Relaxed surfaces of Ca2Au2Bi (P4/mbm)

Miller indices refer to the conventional cell with roughly a = 8.1 Å, c = 3.9 Å. A slab's termination, or an adsorbate's site, needn't be the most stable one. Unless it was free, the lattice is the bulk crystal's, which may come from another functional.

A (111) slab (16 Au, 8 Bi and 16 Ca atoms), relaxed in r2SCAN+rVV10:
40
Lattice="8.9839 0 0 1.4757 8.8618 0 0 0 27.3597" pbc="T T F"
Au 0.954 2.895 7.557
Ca 7.173 1.972 8.031
Au 4.669 0.274 8.296
Bi 4.057 3.528 8.92
Bi 9.356 7.677 9.005
Ca 1.809 0.525 9.052
Ca 6.103 6.296 9.105
Au 2.979 6.267 9.641
Ca 9.674 4.335 10.083
Au 6.673 3.657 10.458
Au 8.369 1.458 10.717
Ca 5.393 0.857 11.045
Au 4.603 7.737 11.36
Ca 4.26 4.763 12.043
Ca 1.653 7.769 12.058
Bi 2.128 1.824 12.221
Bi 7.417 6.248 12.238
Au 1.346 4.923 13.021
Ca 8.016 3.07 13.192
Au 6.963 0.262 13.632
Au 5.102 2.348 13.728
Ca 5.525 8.402 14.167
Au 3.21 6.549 14.338
Bi 0.953 0.787 15.138
Bi 6.124 5.225 15.121
Ca 2.904 3.703 15.302
Ca 9.28 6.709 15.317
Au 8.937 3.735 16
Ca 6.672 1.753 16.315
Au 3.696 1.152 16.643
Au 6.868 7.815 16.901
Ca 3.866 7.137 17.277
Au 1.578 5.205 17.718
Ca 1.272 2.085 18.308
Ca 7.438 5.176 18.255
Bi 4.185 3.795 18.354
Bi 9.484 7.944 18.44
Au 7.396 2.337 19.063
Ca 4.892 0.638 19.328
Au 3.603 8.577 19.803
